Relaxed structures: I41/amd Sn(100) on I4/mcm TiSb2(110)

3 cells of Sn(100) on 2 of TiSb2(110), with [010] along [001]; the film is strained by −0.9% and −1.2% in the plane and +0.9% along its normal. The learned potential PET-MAD placed the film on the substrate, for up to three pairs of terminations. DFT then relaxed up to 6 Å on each side of the interface, with the rest of the substrate held and the rest of the film rigid, and the same atoms of each slab alone.

The interface (Sb24Sn24Ti12), relaxed in r2SCAN+rVV10:
60
Lattice="3.0215 4.9327 0 -8.0527 4.9327 0 0 0 38.4" pbc="T T F"
Sb -0.728 0.448 7.385
Sb -3.313 2.032 7.387
Sb -3.243 5.381 7.385
Sb -5.828 6.965 7.387
Sb -6.031 3.709 8.676
Sb -0.494 3.709 8.676
Ti 0.753 1.233 9.762
Ti -3.27 3.698 9.762
Ti -1.762 6.166 9.762
Ti -5.785 8.631 9.762
Sb -2.012 1.234 10.603
Sb -4.528 6.167 10.603
Sb -4.816 2.95 12.09
Sb 0.721 2.95 12.09
Sb -7.263 4.449 12.09
Sb -1.725 4.449 12.09
Sb -2.013 1.233 13.524
Sb -4.529 6.166 13.524
Ti 0.755 1.233 14.451
Ti -3.271 3.699 14.451
Ti 2.266 3.7 14.451
Ti -1.76 6.166 14.451
Sb -6.043 3.701 15.376
Sb -0.499 3.697 15.376
Sb -3.232 1.98 16.805
Sb -3.304 5.416 16.807
Sb 2.242 5.41 16.82
Sb -5.757 6.918 16.819
Sb -0.49 3.691 18.291
Sb -3.021 8.632 18.291
Ti -3.266 3.695 19.125
Ti -1.757 6.161 19.126
Ti -7.295 6.159 19.183
Ti -5.783 8.625 19.183
Sb -4.523 6.16 20.042
Sb 1.012 6.162 20.041
Sn -1.661 4.389 21.614
Sn -1.863 7.912 21.614
Sn 0.913 2.817 21.707
Sn -4.435 9.486 21.706
Sn -3.979 5.795 22.876
Sn 0.435 6.472 22.875
Sn 0.375 3.121 24.628
Sn -3.924 9.142 24.63
Sn -2.118 4.652 25.143
Sn -1.424 7.619 25.138
Sn 1.708 5.697 25.407
Sn -5.257 6.566 25.41
Sn 1.159 2.645 28.097
Sn -1.525 4.29 28.097
Sn -4.21 5.934 28.097
Sn 0.661 6.336 28.091
Sn -2.023 7.98 28.091
Sn -4.708 9.625 28.091
Sn 0.535 3.019 31.009
Sn -2.149 4.663 31.009
Sn 1.293 5.947 30.999
Sn -4.833 6.307 31.009
Sn -1.391 7.592 30.999
Sn -4.075 9.236 30.999

The strained slab of I41/amd Sn(100) alone (Sn24), relaxed in r2SCAN+rVV10:
24
Lattice="3.0215 4.9327 0 -8.0527 4.9327 0 0 0 22.4" pbc="T T F"
Sn 1.092 2.681 6.72
Sn -1.592 4.325 6.72
Sn -4.276 5.969 6.718
Sn 0.71 6.307 6.716
Sn -1.974 7.951 6.718
Sn -4.659 9.595 6.718
Sn 0.976 2.754 9.631
Sn -1.709 4.399 9.632
Sn -4.393 6.043 9.63
Sn 0.828 6.236 9.627
Sn -1.856 7.881 9.63
Sn -4.541 9.525 9.629
Sn 1.155 2.653 12.669
Sn -1.529 4.297 12.669
Sn -4.213 5.942 12.669
Sn 0.658 6.344 12.664
Sn -2.027 7.988 12.664
Sn -4.711 9.632 12.664
Sn 0.532 3.026 15.582
Sn -2.153 4.671 15.582
Sn 1.29 5.955 15.572
Sn -4.837 6.315 15.582
Sn -1.395 7.599 15.572
Sn -4.079 9.244 15.572

The interface (Sb24Sn24Ti12), relaxed in r2SCAN+rVV10:
60
Lattice="3.0215 4.9327 0 -8.0527 4.9327 0 0 0 38.4" pbc="T T F"
Sb -4.534 6.162 7.071
Sb 1.003 6.162 7.071
Ti 0.752 1.236 8.102
Ti -3.271 3.7 8.099
Ti 2.267 3.7 8.099
Ti -1.763 6.169 8.102
Sb -6.038 3.705 8.601
Sb -0.501 3.705 8.601
Sb -0.799 0.496 10.37
Sb -3.225 1.982 10.369
Sb -3.315 5.428 10.37
Sb -5.741 6.915 10.369
Sb -6.039 3.702 11.749
Sb -0.501 3.702 11.749
Ti 0.755 1.233 12.692
Ti -3.271 3.699 12.692
Ti 2.266 3.699 12.692
Ti -1.76 6.166 12.692
Sb -2.013 1.233 13.618
Sb -4.529 6.166 13.618
Sb 0.721 2.949 15.033
Sb -1.725 4.447 15.034
Sb -1.793 7.881 15.035
Sb -4.239 9.379 15.032
Sb -4.526 6.163 16.528
Sb 1.01 6.163 16.528
Ti -3.269 3.696 17.379
Ti -7.295 6.163 17.38
Ti -1.758 6.163 17.379
Ti -5.784 8.629 17.379
Sb -0.503 3.7 18.403
Sb -3.013 8.626 18.403
Sb -3.283 5.399 19.675
Sb 2.243 5.407 19.658
Sb -5.76 6.917 19.657
Sb -0.234 6.924 19.676
Sn -0.74 3.838 22.49
Sn -2.785 8.483 22.494
Sn 2.618 5.172 22.619
Sn -6.144 7.148 22.615
Sn -3.424 5.482 22.667
Sn -0.102 6.838 22.671
Sn -0.338 3.592 25.448
Sn -3.19 8.732 25.45
Sn -3.011 5.23 25.621
Sn 2.156 5.456 25.627
Sn -5.684 6.867 25.623
Sn -0.517 7.093 25.624
Sn -0.34 0.21 28.577
Sn -3.024 1.854 28.577
Sn -5.708 3.498 28.577
Sn -0.838 3.901 28.572
Sn -3.522 5.545 28.572
Sn -6.206 7.189 28.572
Sn -0.206 3.512 31.479
Sn -2.89 5.156 31.479
Sn 2.058 5.516 31.489
Sn -5.574 6.8 31.479
Sn -0.626 7.16 31.489
Sn -3.311 8.804 31.489
